Relaxed structures from a DFT study of CF2O adsorbed on Rh(211)

They can include metastable forms and reference structures, such as a clean host or a free molecule. Learned potentials proposed many of the starting structures, and made any amorphous part.

A slab (CF2ORh72), relaxed in rev-vdW-DF2 with the first 36 atoms held:
76
Lattice="10.4379 0 0 -2.0876 10.227 0 0 0 25" pbc="T T F"
Rh 9.394 0.852 6
Rh 7.307 2.557 6
Rh 5.219 4.261 6
Rh 3.131 5.966 6
Rh 1.044 7.67 6
Rh -1.044 9.375 6
Rh 3.479 0 6.778
Rh 1.392 1.704 6.778
Rh -0.696 3.409 6.778
Rh 7.654 5.114 6.778
Rh 5.567 6.818 6.778
Rh 3.479 8.523 6.778
Rh 5.915 0.852 7.556
Rh 3.827 2.557 7.556
Rh 1.74 4.261 7.556
Rh -0.348 5.966 7.556
Rh 8.002 7.67 7.556
Rh 5.915 9.375 7.556
Rh 0 0 8.334
Rh 8.35 1.704 8.334
Rh 6.263 3.409 8.334
Rh 4.175 5.114 8.334
Rh 2.088 6.818 8.334
Rh 0 8.523 8.334
Rh 2.436 0.852 9.112
Rh 0.348 2.557 9.112
Rh 8.698 4.261 9.112
Rh 6.611 5.966 9.112
Rh 4.523 7.67 9.112
Rh 2.436 9.375 9.112
Rh 6.959 0 9.89
Rh 4.871 1.704 9.89
Rh 2.783 3.409 9.89
Rh 0.696 5.114 9.89
Rh -1.392 6.818 9.89
Rh 6.959 8.523 9.89
Rh 9.384 0.839 10.657
Rh 7.296 2.541 10.655
Rh 5.212 4.248 10.655
Rh 3.122 5.951 10.653
Rh 1.026 7.654 10.655
Rh -1.057 9.36 10.655
Rh 1.377 1.681 11.398
Rh 9.723 3.386 11.395
Rh 7.642 5.088 11.399
Rh 5.551 6.795 11.393
Rh 3.456 8.497 11.398
Rh 1.37 10.204 11.397
Rh 5.909 0.852 12.181
Rh 3.833 2.558 12.172
Rh 1.743 4.264 12.177
Rh -0.333 5.956 12.209
Rh 8.004 7.664 12.179
Rh 5.913 9.372 12.177
Rh 10.436 0 13.04
Rh 8.348 1.704 13.042
Rh 6.263 3.408 13.038
Rh 4.173 5.106 13.03
Rh 2.084 6.817 13.023
Rh -0.001 8.522 13.036
Rh 2.428 0.836 13.7
Rh 0.327 2.532 13.69
Rh 8.702 4.261 13.697
Rh 6.595 5.955 13.691
Rh 4.515 7.661 13.691
Rh 2.428 9.367 13.694
Rh 4.842 1.665 14.416
Rh 8.99 6.795 14.418
Rh 6.92 8.481 14.414
Rh 4.836 10.181 14.414
Rh 2.717 3.369 14.462
Rh 0.668 5.083 14.475
C 2.59 4.369 16.265
O 1.571 5.182 16.277
F 3.791 4.984 16.547
F 2.484 3.324 17.174

A slab (CF2ORh72), relaxed in rev-vdW-DF2 with the first 36 atoms held:
76
Lattice="10.4379 0 0 -2.0876 10.227 0 0 0 25" pbc="T T F"
Rh 9.394 0.852 6
Rh 7.307 2.557 6
Rh 5.219 4.261 6
Rh 3.131 5.966 6
Rh 1.044 7.67 6
Rh -1.044 9.375 6
Rh 3.479 0 6.778
Rh 1.392 1.704 6.778
Rh -0.696 3.409 6.778
Rh 7.654 5.114 6.778
Rh 5.567 6.818 6.778
Rh 3.479 8.523 6.778
Rh 5.915 0.852 7.556
Rh 3.827 2.557 7.556
Rh 1.74 4.261 7.556
Rh -0.348 5.966 7.556
Rh 8.002 7.67 7.556
Rh 5.915 9.375 7.556
Rh 0 0 8.334
Rh 8.35 1.704 8.334
Rh 6.263 3.409 8.334
Rh 4.175 5.114 8.334
Rh 2.088 6.818 8.334
Rh 0 8.523 8.334
Rh 2.436 0.852 9.112
Rh 0.348 2.557 9.112
Rh 8.698 4.261 9.112
Rh 6.611 5.966 9.112
Rh 4.523 7.67 9.112
Rh 2.436 9.375 9.112
Rh 6.959 0 9.89
Rh 4.871 1.704 9.89
Rh 2.783 3.409 9.89
Rh 0.696 5.114 9.89
Rh -1.392 6.818 9.89
Rh 6.959 8.523 9.89
Rh 9.386 0.842 10.658
Rh 7.297 2.542 10.659
Rh 5.21 4.245 10.657
Rh 3.125 5.958 10.65
Rh 1.03 7.658 10.657
Rh -1.056 9.362 10.659
Rh 1.37 1.686 11.406
Rh 9.729 3.384 11.406
Rh 7.645 5.087 11.396
Rh 5.549 6.796 11.396
Rh 3.461 8.501 11.396
Rh 1.367 10.213 11.396
Rh 5.907 0.856 12.18
Rh 3.807 2.573 12.203
Rh 1.739 4.261 12.167
Rh -0.328 5.949 12.203
Rh 8.007 7.664 12.18
Rh 5.914 9.374 12.18
Rh 8.348 1.701 13.04
Rh 6.257 3.411 13.036
Rh 4.175 5.117 13.031
Rh 2.091 6.818 13.031
Rh 0.003 8.518 13.036
Rh 8.348 10.224 13.04
Rh 2.438 0.825 13.687
Rh 8.671 4.258 13.686
Rh 6.6 5.964 13.693
Rh 4.519 7.665 13.695
Rh 2.436 9.364 13.693
Rh 0.311 2.512 13.798
Rh 4.845 1.662 14.413
Rh 2.767 3.372 14.446
Rh 0.663 5.09 14.445
Rh 9.01 6.784 14.413
Rh 6.926 8.48 14.418
Rh 4.835 10.186 14.418
C 0.488 2.729 15.842
O 1.344 3.777 16.009
F 0.978 1.602 16.462
F 9.724 2.984 16.462

A slab (CF2ORh72), relaxed in rev-vdW-DF2 with the first 36 atoms held:
76
Lattice="10.4379 0 0 -2.0876 10.227 0 0 0 25" pbc="T T F"
Rh 9.394 0.852 6
Rh 7.307 2.557 6
Rh 5.219 4.261 6
Rh 3.131 5.966 6
Rh 1.044 7.67 6
Rh -1.044 9.375 6
Rh 3.479 0 6.778
Rh 1.392 1.704 6.778
Rh -0.696 3.409 6.778
Rh 7.654 5.114 6.778
Rh 5.567 6.818 6.778
Rh 3.479 8.523 6.778
Rh 5.915 0.852 7.556
Rh 3.827 2.557 7.556
Rh 1.74 4.261 7.556
Rh -0.348 5.966 7.556
Rh 8.002 7.67 7.556
Rh 5.915 9.375 7.556
Rh 0 0 8.334
Rh 8.35 1.704 8.334
Rh 6.263 3.409 8.334
Rh 4.175 5.114 8.334
Rh 2.088 6.818 8.334
Rh 0 8.523 8.334
Rh 2.436 0.852 9.112
Rh 0.348 2.557 9.112
Rh 8.698 4.261 9.112
Rh 6.611 5.966 9.112
Rh 4.523 7.67 9.112
Rh 2.436 9.375 9.112
Rh 6.959 0 9.89
Rh 4.871 1.704 9.89
Rh 2.783 3.409 9.89
Rh 0.696 5.114 9.89
Rh -1.392 6.818 9.89
Rh 6.959 8.523 9.89
Rh 9.382 0.835 10.654
Rh 7.299 2.538 10.657
Rh 5.21 4.248 10.652
Rh 3.115 5.95 10.653
Rh 1.033 7.654 10.655
Rh -1.054 9.36 10.654
Rh 1.376 1.678 11.4
Rh 9.729 3.383 11.395
Rh 7.643 5.095 11.39
Rh 5.546 6.795 11.396
Rh 3.458 8.502 11.398
Rh 1.374 10.206 11.398
Rh 5.894 0.859 12.203
Rh 3.826 2.56 12.177
Rh 1.759 4.241 12.211
Rh -0.341 5.96 12.178
Rh 8.006 7.669 12.179
Rh 5.908 9.377 12.182
Rh 8.347 1.703 13.041
Rh 6.27 3.421 13.009
Rh 4.18 5.113 13.026
Rh 2.089 6.81 13.032
Rh 0.003 8.521 13.036
Rh 8.349 10.224 13.036
Rh 2.418 0.836 13.685
Rh 0.334 2.543 13.692
Rh 8.688 4.253 13.689
Rh 6.61 5.961 13.692
Rh 4.521 7.655 13.692
Rh 2.433 9.351 13.69
Rh 0.65 5.074 14.415
Rh 9.021 6.77 14.414
Rh 6.927 8.48 14.413
Rh 4.851 10.163 14.419
Rh 4.894 1.648 14.481
Rh 2.715 3.419 14.467
O 3.969 2.861 16.121
C 4.16 1.584 16.372
F 3.047 0.834 16.641
F 5.048 1.329 17.364

A slab (CF2ORh72), relaxed in rev-vdW-DF2 with the first 36 atoms held:
76
Lattice="10.4379 0 0 -2.0876 10.227 0 0 0 25" pbc="T T F"
Rh 9.394 0.852 6
Rh 7.307 2.557 6
Rh 5.219 4.261 6
Rh 3.131 5.966 6
Rh 1.044 7.67 6
Rh -1.044 9.375 6
Rh 3.479 0 6.778
Rh 1.392 1.704 6.778
Rh -0.696 3.409 6.778
Rh 7.654 5.114 6.778
Rh 5.567 6.818 6.778
Rh 3.479 8.523 6.778
Rh 5.915 0.852 7.556
Rh 3.827 2.557 7.556
Rh 1.74 4.261 7.556
Rh -0.348 5.966 7.556
Rh 8.002 7.67 7.556
Rh 5.915 9.375 7.556
Rh 0 0 8.334
Rh 8.35 1.704 8.334
Rh 6.263 3.409 8.334
Rh 4.175 5.114 8.334
Rh 2.088 6.818 8.334
Rh 0 8.523 8.334
Rh 2.436 0.852 9.112
Rh 0.348 2.557 9.112
Rh 8.698 4.261 9.112
Rh 6.611 5.966 9.112
Rh 4.523 7.67 9.112
Rh 2.436 9.375 9.112
Rh 6.959 0 9.89
Rh 4.871 1.704 9.89
Rh 2.783 3.409 9.89
Rh 0.696 5.114 9.89
Rh -1.392 6.818 9.89
Rh 6.959 8.523 9.89
Rh -1.054 9.364 10.645
Rh 9.38 0.844 10.656
Rh 7.296 2.541 10.66
Rh 5.205 4.248 10.654
Rh 3.12 5.952 10.654
Rh 1.038 7.652 10.654
Rh 1.374 1.682 11.397
Rh 9.728 3.399 11.39
Rh 7.632 5.092 11.393
Rh 5.533 6.802 11.431
Rh 3.477 8.495 11.415
Rh 1.381 10.2 11.397
Rh 5.927 0.846 12.181
Rh 3.834 2.549 12.183
Rh 1.734 4.265 12.178
Rh -0.364 5.982 12.21
Rh 7.999 7.672 12.172
Rh 5.937 9.364 12.214
Rh 0.002 0.011 13.02
Rh 8.353 1.713 13.032
Rh 6.268 3.398 13.037
Rh 4.172 5.101 13.032
Rh 2.084 6.819 13.028
Rh 0 8.526 13.018
Rh 2.429 0.852 13.693
Rh 0.346 2.547 13.693
Rh 8.694 4.256 13.693
Rh 6.602 5.924 13.683
Rh 2.405 9.387 13.679
Rh 4.521 7.634 13.753
Rh 4.834 1.669 14.421
Rh 2.748 3.376 14.413
Rh 0.671 5.065 14.417
Rh 9.047 6.769 14.447
Rh 6.985 8.51 14.436
Rh 4.827 10.164 14.492
O 4.271 7.787 15.941
F 8.157 7.799 16.034
C 4.514 9.001 16.041
F 4.519 9.5 17.293

A slab (CF2ORh72), relaxed in rev-vdW-DF2 with the first 36 atoms held:
76
Lattice="10.4379 0 0 -2.0876 10.227 0 0 0 25" pbc="T T F"
Rh 9.394 0.852 6
Rh 7.307 2.557 6
Rh 5.219 4.261 6
Rh 3.131 5.966 6
Rh 1.044 7.67 6
Rh -1.044 9.375 6
Rh 3.479 0 6.778
Rh 1.392 1.704 6.778
Rh -0.696 3.409 6.778
Rh 7.654 5.114 6.778
Rh 5.567 6.818 6.778
Rh 3.479 8.523 6.778
Rh 5.915 0.852 7.556
Rh 3.827 2.557 7.556
Rh 1.74 4.261 7.556
Rh -0.348 5.966 7.556
Rh 8.002 7.67 7.556
Rh 5.915 9.375 7.556
Rh 0 0 8.334
Rh 8.35 1.704 8.334
Rh 6.263 3.409 8.334
Rh 4.175 5.114 8.334
Rh 2.088 6.818 8.334
Rh 0 8.523 8.334
Rh 2.436 0.852 9.112
Rh 0.348 2.557 9.112
Rh 8.698 4.261 9.112
Rh 6.611 5.966 9.112
Rh 4.523 7.67 9.112
Rh 2.436 9.375 9.112
Rh 6.959 0 9.89
Rh 4.871 1.704 9.89
Rh 2.783 3.409 9.89
Rh 0.696 5.114 9.89
Rh -1.392 6.818 9.89
Rh 6.959 8.523 9.89
Rh 5.211 4.251 10.645
Rh -1.052 9.365 10.645
Rh 9.375 0.84 10.664
Rh 7.298 2.535 10.664
Rh 3.117 5.951 10.654
Rh 1.033 7.653 10.654
Rh 1.369 1.685 11.391
Rh 9.708 3.367 11.412
Rh 7.64 5.088 11.391
Rh 5.547 6.799 11.392
Rh 3.459 8.498 11.394
Rh 1.377 10.203 11.392
Rh 5.923 0.85 12.185
Rh 3.835 2.553 12.17
Rh 1.732 4.253 12.18
Rh -0.354 5.957 12.18
Rh 7.997 7.676 12.17
Rh 5.911 9.382 12.185
Rh 0.009 0.001 13.012
Rh 6.262 3.418 13.011
Rh 4.179 5.107 13.027
Rh 2.09 6.821 13.025
Rh -0.007 8.525 13.027
Rh 8.361 1.718 13.292
Rh 2.438 0.837 13.684
Rh 0.392 2.56 13.709
Rh 8.693 4.305 13.709
Rh 6.595 5.965 13.684
Rh 4.512 7.649 13.693
Rh 2.418 9.36 13.693
Rh 4.819 1.673 14.409
Rh 2.777 3.381 14.41
Rh 0.689 5.105 14.415
Rh 9.02 6.805 14.41
Rh 6.938 8.464 14.409
Rh 4.788 10.124 14.458
C 8.448 1.821 15.382
F 9.809 1.74 15.834
F 8.094 3.136 15.835
O 7.72 0.925 15.971
